Relaxed structures from a DFT study of CHOH adsorbed on Mo(110) precovered with 10.7 F per nm²

They can include metastable forms and reference structures, such as a clean host or a free molecule. Learned potentials proposed many of the starting structures, and made any amorphous part.

A slab (CF12H2Mo64O), relaxed in rev-vdW-DF2 with the first 32 atoms held:
80
Lattice="10.9074 0 0 -3.6358 10.2836 0 0 0 22.5" pbc="T T F"
Mo 0 0 6
Mo 2.727 0 6
Mo 5.454 0 6
Mo 8.181 0 6
Mo -0.909 2.571 6
Mo 1.818 2.571 6
Mo 4.545 2.571 6
Mo 7.272 2.571 6
Mo -1.818 5.142 6
Mo 0.909 5.142 6
Mo 3.636 5.142 6
Mo 6.363 5.142 6
Mo -2.727 7.713 6
Mo 0 7.713 6
Mo 2.727 7.713 6
Mo 5.454 7.713 6
Mo 0.909 1.285 8.226
Mo 3.636 1.285 8.226
Mo 6.363 1.285 8.226
Mo 9.089 1.285 8.226
Mo 0 3.856 8.226
Mo 2.727 3.856 8.226
Mo 5.454 3.856 8.226
Mo 8.181 3.856 8.226
Mo -0.909 6.427 8.226
Mo 1.818 6.427 8.226
Mo 4.545 6.427 8.226
Mo 7.272 6.427 8.226
Mo -1.818 8.998 8.226
Mo 0.909 8.998 8.226
Mo 3.636 8.998 8.226
Mo 6.363 8.998 8.226
Mo 5.477 0.014 10.448
Mo 6.375 5.132 10.421
Mo 0.919 5.151 10.427
Mo 5.458 7.689 10.45
Mo -0.899 10.281 10.399
Mo 4.571 10.263 10.409
Mo 1.825 2.573 10.478
Mo 4.54 2.569 10.505
Mo 7.269 2.571 10.487
Mo 9.989 2.573 10.472
Mo 3.647 5.145 10.477
Mo 9.092 5.125 10.455
Mo 0.017 7.706 10.518
Mo 2.732 7.709 10.504
Mo 8.185 7.694 10.509
Mo -3.625 10.274 10.472
Mo 1.058 1.094 12.596
Mo 6.505 1.111 12.628
Mo 0.013 3.821 12.624
Mo 2.597 3.818 12.626
Mo 4.735 6.298 12.648
Mo 7.307 6.402 12.636
Mo 0.816 9.028 12.601
Mo 3.681 9.052 12.63
Mo 3.698 1.244 12.658
Mo 9.056 1.254 12.695
Mo 8.111 3.822 12.675
Mo 5.482 3.942 12.69
Mo -0.769 6.254 12.661
Mo 1.825 6.319 12.723
Mo -1.775 9.032 12.7
Mo 6.374 9.04 12.733
F 3.985 3.081 14.029
F 2.213 8.243 13.981
F 9.476 2.996 14.08
F 8.577 5.628 14.136
F 7.702 8.047 14.084
F 4.869 8.135 14.11
F 5.138 0.88 14.223
F 3.308 5.869 14.189
C 9.977 0.255 14.29
F 1.257 3.536 14.296
F 6.727 3.529 14.294
F -0.482 8.803 14.293
F 0.485 6.252 14.35
O 0.36 0.858 14.68
H 0.224 1.686 15.193
H 5.843 10.16 15.199

A slab (CF12H2Mo64O), relaxed in rev-vdW-DF2 with the first 32 atoms held:
80
Lattice="10.9074 0 0 -3.6358 10.2836 0 0 0 22.5" pbc="T T F"
Mo 0 0 6
Mo 2.727 0 6
Mo 5.454 0 6
Mo 8.181 0 6
Mo -0.909 2.571 6
Mo 1.818 2.571 6
Mo 4.545 2.571 6
Mo 7.272 2.571 6
Mo -1.818 5.142 6
Mo 0.909 5.142 6
Mo 3.636 5.142 6
Mo 6.363 5.142 6
Mo -2.727 7.713 6
Mo 0 7.713 6
Mo 2.727 7.713 6
Mo 5.454 7.713 6
Mo 0.909 1.285 8.226
Mo 3.636 1.285 8.226
Mo 6.363 1.285 8.226
Mo 9.089 1.285 8.226
Mo 0 3.856 8.226
Mo 2.727 3.856 8.226
Mo 5.454 3.856 8.226
Mo 8.181 3.856 8.226
Mo -0.909 6.427 8.226
Mo 1.818 6.427 8.226
Mo 4.545 6.427 8.226
Mo 7.272 6.427 8.226
Mo -1.818 8.998 8.226
Mo 0.909 8.998 8.226
Mo 3.636 8.998 8.226
Mo 6.363 8.998 8.226
Mo 1.804 2.567 10.407
Mo 4.529 2.575 10.384
Mo 7.263 2.596 10.446
Mo -1.783 5.114 10.442
Mo -2.728 7.73 10.419
Mo 0.003 7.71 10.431
Mo 2.752 7.724 10.442
Mo 5.474 7.721 10.416
Mo 8.178 0.019 10.479
Mo 9.991 2.567 10.455
Mo 0.96 5.104 10.518
Mo 3.645 5.129 10.547
Mo 6.36 5.154 10.476
Mo -3.626 10.276 10.5
Mo -0.896 10.251 10.536
Mo 1.807 10.282 10.528
Mo -0.945 6.458 12.506
Mo 8.977 1.235 12.606
Mo 0.839 1.331 12.608
Mo 3.544 1.338 12.615
Mo 8.24 3.998 12.632
Mo 7.308 6.396 12.555
Mo 3.758 8.881 12.605
Mo 6.326 1.422 12.695
Mo 5.506 3.728 12.701
Mo 1.779 6.498 12.655
Mo 4.564 6.585 12.747
Mo 6.378 8.999 12.666
Mo 2.772 3.639 12.762
Mo 0.062 3.711 12.757
Mo -1.738 8.755 12.809
Mo 1.023 8.807 12.793
F 10.347 0.52 14.055
F 2.141 0.614 14.074
F 4.857 0.828 14.136
C 6.767 4.665 14.139
F 0.286 5.836 14.07
F 3.12 6.091 14.205
F 7.675 1.281 14.277
F 9.518 3.608 14.277
F 4.175 3.751 14.314
F 7.637 8.464 14.309
F 2.568 8.977 14.288
F 1.463 3.593 14.368
O 6.081 6.042 14.375
F -0.31 8.669 14.389
H 7.04 4.305 15.142
H 6.364 6.514 15.191

A slab (CF12H2Mo64O), relaxed in rev-vdW-DF2 with the first 32 atoms held:
80
Lattice="10.9074 0 0 -3.6358 10.2836 0 0 0 22.5" pbc="T T F"
Mo 0 0 6
Mo 2.727 0 6
Mo 5.454 0 6
Mo 8.181 0 6
Mo -0.909 2.571 6
Mo 1.818 2.571 6
Mo 4.545 2.571 6
Mo 7.272 2.571 6
Mo -1.818 5.142 6
Mo 0.909 5.142 6
Mo 3.636 5.142 6
Mo 6.363 5.142 6
Mo -2.727 7.713 6
Mo 0 7.713 6
Mo 2.727 7.713 6
Mo 5.454 7.713 6
Mo 0.909 1.285 8.226
Mo 3.636 1.285 8.226
Mo 6.363 1.285 8.226
Mo 9.089 1.285 8.226
Mo 0 3.856 8.226
Mo 2.727 3.856 8.226
Mo 5.454 3.856 8.226
Mo 8.181 3.856 8.226
Mo -0.909 6.427 8.226
Mo 1.818 6.427 8.226
Mo 4.545 6.427 8.226
Mo 7.272 6.427 8.226
Mo -1.818 8.998 8.226
Mo 0.909 8.998 8.226
Mo 3.636 8.998 8.226
Mo 6.363 8.998 8.226
Mo 5.451 0.002 10.445
Mo 10.9 0.013 10.444
Mo -1.804 5.118 10.409
Mo 3.638 5.119 10.428
Mo -0.894 2.557 10.47
Mo 1.833 2.568 10.482
Mo 4.545 2.574 10.467
Mo 7.284 2.561 10.489
Mo 0.912 5.142 10.469
Mo 6.362 5.14 10.468
Mo 0.024 7.69 10.492
Mo 2.721 7.701 10.457
Mo 5.449 7.684 10.47
Mo 8.166 7.704 10.463
Mo -0.881 10.262 10.47
Mo 4.573 10.254 10.513
Mo -1.826 9.038 12.503
Mo 6.436 1.289 12.58
Mo 2.716 3.837 12.609
Mo 8.168 3.892 12.648
Mo 7.477 6.34 12.634
Mo -0.933 6.37 12.612
Mo 3.616 9.058 12.595
Mo 1.007 1.187 12.689
Mo 3.73 1.193 12.656
Mo -0.034 3.791 12.65
Mo 5.488 3.914 12.67
Mo 2.029 6.383 12.675
Mo 4.496 6.414 12.659
Mo 9.313 1.281 12.754
Mo 1.04 9.032 12.777
Mo 6.512 8.974 12.795
F -0.724 8.039 13.998
F 7.619 0.411 14.093
F 3.933 2.927 14.075
F 6.698 2.929 14.087
F 1.27 3.002 14.125
F 0.3 5.501 14.062
F 4.763 8.074 14.062
F 9.384 3.091 14.196
C 10.364 0.16 14.311
F 5.283 5.342 14.253
F 7.229 7.537 14.289
F 1.829 7.732 14.291
F 4.251 0.083 14.37
O 0.851 0.365 14.763
H 9.712 0.171 15.202
H 0.895 1.071 15.447

A slab (CF12H2Mo64O), relaxed in rev-vdW-DF2 with the first 32 atoms held:
80
Lattice="10.9074 0 0 -3.6358 10.2836 0 0 0 22.5" pbc="T T F"
Mo 0 0 6
Mo 2.727 0 6
Mo 5.454 0 6
Mo 8.181 0 6
Mo -0.909 2.571 6
Mo 1.818 2.571 6
Mo 4.545 2.571 6
Mo 7.272 2.571 6
Mo -1.818 5.142 6
Mo 0.909 5.142 6
Mo 3.636 5.142 6
Mo 6.363 5.142 6
Mo -2.727 7.713 6
Mo 0 7.713 6
Mo 2.727 7.713 6
Mo 5.454 7.713 6
Mo 0.909 1.285 8.226
Mo 3.636 1.285 8.226
Mo 6.363 1.285 8.226
Mo 9.089 1.285 8.226
Mo 0 3.856 8.226
Mo 2.727 3.856 8.226
Mo 5.454 3.856 8.226
Mo 8.181 3.856 8.226
Mo -0.909 6.427 8.226
Mo 1.818 6.427 8.226
Mo 4.545 6.427 8.226
Mo 7.272 6.427 8.226
Mo -1.818 8.998 8.226
Mo 0.909 8.998 8.226
Mo 3.636 8.998 8.226
Mo 6.363 8.998 8.226
Mo 4.531 2.56 10.447
Mo -1.793 5.126 10.421
Mo 3.621 5.134 10.433
Mo 2.728 7.693 10.448
Mo -3.622 10.265 10.42
Mo 1.83 10.256 10.422
Mo 8.17 0.003 10.453
Mo -0.903 2.568 10.46
Mo 1.809 2.571 10.519
Mo 7.278 2.568 10.458
Mo 0.937 5.125 10.547
Mo 6.38 5.123 10.477
Mo -2.721 7.7 10.466
Mo 0.027 7.705 10.496
Mo 5.445 7.712 10.5
Mo -0.915 10.278 10.464
Mo 9.198 1.121 12.58
Mo 3.806 1.244 12.603
Mo 5.443 3.944 12.58
Mo 7.508 6.282 12.648
Mo 4.584 6.42 12.615
Mo -0.925 6.458 12.615
Mo 6.389 8.979 12.603
Mo 0.898 9.052 12.642
Mo 0.846 1.248 12.684
Mo 6.377 1.308 12.654
Mo -0.112 3.779 12.695
Mo 8.259 3.832 12.666
Mo 2.037 6.401 12.715
Mo 3.625 9.037 12.723
Mo -1.756 9.088 12.693
Mo 2.905 3.871 12.774
F 0.3 5.542 14.023
F 1.172 2.877 14.073
F 6.667 3.039 14.065
F 5.867 5.59 14.091
F 4.919 8.028 14.075
F 7.566 8.005 14.061
F -0.569 8.079 14.118
C 7.339 0.31 14.223
F 2.1 8.162 14.16
F 1.512 0.135 14.31
F 3.624 2.473 14.28
F 9.401 3.561 14.387
F 2.785 5.255 14.369
O 8.644 0.834 14.686
H 3.138 10.254 15.112
H 8.525 1.682 15.17

A slab (CF12H2Mo64O), relaxed in rev-vdW-DF2 with the first 32 atoms held:
80
Lattice="10.9074 0 0 -3.6358 10.2836 0 0 0 22.5" pbc="T T F"
Mo 0 0 6
Mo 2.727 0 6
Mo 5.454 0 6
Mo 8.181 0 6
Mo -0.909 2.571 6
Mo 1.818 2.571 6
Mo 4.545 2.571 6
Mo 7.272 2.571 6
Mo -1.818 5.142 6
Mo 0.909 5.142 6
Mo 3.636 5.142 6
Mo 6.363 5.142 6
Mo -2.727 7.713 6
Mo 0 7.713 6
Mo 2.727 7.713 6
Mo 5.454 7.713 6
Mo 0.909 1.285 8.226
Mo 3.636 1.285 8.226
Mo 6.363 1.285 8.226
Mo 9.089 1.285 8.226
Mo 0 3.856 8.226
Mo 2.727 3.856 8.226
Mo 5.454 3.856 8.226
Mo 8.181 3.856 8.226
Mo -0.909 6.427 8.226
Mo 1.818 6.427 8.226
Mo 4.545 6.427 8.226
Mo 7.272 6.427 8.226
Mo -1.818 8.998 8.226
Mo 0.909 8.998 8.226
Mo 3.636 8.998 8.226
Mo 6.363 8.998 8.226
Mo 3.651 5.139 10.42
Mo 9.077 5.153 10.428
Mo -3.62 10.265 10.408
Mo 1.842 10.273 10.43
Mo 2.735 0 10.47
Mo 4.554 2.549 10.459
Mo 1.848 2.553 10.464
Mo 7.276 2.576 10.516
Mo 9.996 2.563 10.458
Mo 0.92 5.147 10.465
Mo 6.37 5.132 10.491
Mo -2.705 7.713 10.51
Mo 0.018 7.717 10.484
Mo 2.729 7.705 10.478
Mo 5.459 7.707 10.492
Mo 4.552 10.278 10.479
Mo -0.034 3.894 12.48
Mo 9.325 1.196 12.63
Mo 0.931 1.28 12.611
Mo 2.766 3.848 12.622
Mo 5.416 3.852 12.644
Mo 4.514 6.39 12.647
Mo -1.868 8.968 12.646
Mo 0.913 8.986 12.602
Mo 3.847 1.159 12.666
Mo 6.328 1.22 12.69
Mo 1.981 6.237 12.682
Mo 7.371 6.244 12.655
Mo 3.703 9.057 12.694
Mo 6.371 9.055 12.696
Mo 8.293 3.828 12.759
Mo -0.92 6.361 12.777
F 1.188 3.018 13.995
F 2.16 8.087 14.041
F 2.268 0.583 14.097
F 3.894 2.928 14.148
F 6.634 2.891 14.059
F 4.95 8.063 14.098
F -0.528 8.19 14.081
F 5.634 5.476 14.156
F 0.597 5.845 14.232
F 7.078 0.157 14.302
F 9.072 2.457 14.276
F 7.67 8.775 14.341
C 8.597 5.69 14.358
H 9.022 4.729 14.737
H 7.935 7.283 15.267
O 8.155 6.343 15.476

A slab (F12Mo64), relaxed in rev-vdW-DF2 with the first 32 atoms held:
76
Lattice="10.9074 0 0 -3.6358 10.2836 0 0 0 22.5" pbc="T T F"
Mo 0 0 6
Mo 2.727 0 6
Mo 5.454 0 6
Mo 8.181 0 6
Mo -0.909 2.571 6
Mo 1.818 2.571 6
Mo 4.545 2.571 6
Mo 7.272 2.571 6
Mo -1.818 5.142 6
Mo 0.909 5.142 6
Mo 3.636 5.142 6
Mo 6.363 5.142 6
Mo -2.727 7.713 6
Mo 0 7.713 6
Mo 2.727 7.713 6
Mo 5.454 7.713 6
Mo 0.909 1.285 8.226
Mo 3.636 1.285 8.226
Mo 6.363 1.285 8.226
Mo 9.089 1.285 8.226
Mo 0 3.856 8.226
Mo 2.727 3.856 8.226
Mo 5.454 3.856 8.226
Mo 8.181 3.856 8.226
Mo -0.909 6.427 8.226
Mo 1.818 6.427 8.226
Mo 4.545 6.427 8.226
Mo 7.272 6.427 8.226
Mo -1.818 8.998 8.226
Mo 0.909 8.998 8.226
Mo 3.636 8.998 8.226
Mo 6.363 8.998 8.226
Mo 1.822 2.579 10.427
Mo 4.555 2.591 10.437
Mo 6.374 5.137 10.419
Mo -0.004 7.719 10.433
Mo 2.736 7.738 10.441
Mo 5.47 7.713 10.417
Mo 8.168 7.71 10.436
Mo 8.184 0.012 10.475
Mo 7.291 2.586 10.454
Mo 9.995 2.565 10.471
Mo -1.791 5.12 10.469
Mo 0.954 5.109 10.523
Mo 3.649 5.137 10.488
Mo -3.616 10.267 10.506
Mo -0.885 10.259 10.54
Mo 1.818 10.282 10.514
Mo -0.936 6.45 12.52
Mo 9.018 1.188 12.632
Mo 0.857 1.326 12.613
Mo 3.575 1.344 12.612
Mo 8.148 3.986 12.619
Mo 4.597 6.413 12.563
Mo 7.306 6.407 12.603
Mo 1.754 6.488 12.604
Mo 3.739 8.862 12.616
Mo 6.367 1.372 12.663
Mo 5.566 3.79 12.658
Mo 6.286 8.982 12.669
Mo 0.102 3.705 12.753
Mo 2.824 3.702 12.807
Mo -1.691 8.784 12.758
Mo 1.005 8.839 12.804
F 3.133 5.816 14.047
F 10.383 0.392 14.072
F 2.157 0.611 14.076
F 4.905 0.695 14.081
F 0.282 5.725 14.055
F 9.429 3.502 14.198
F 7.504 8.078 14.151
F 7.692 1.23 14.274
F 4.386 3.65 14.338
F 2.565 8.787 14.309
F 1.493 3.482 14.382
F -0.336 8.63 14.391
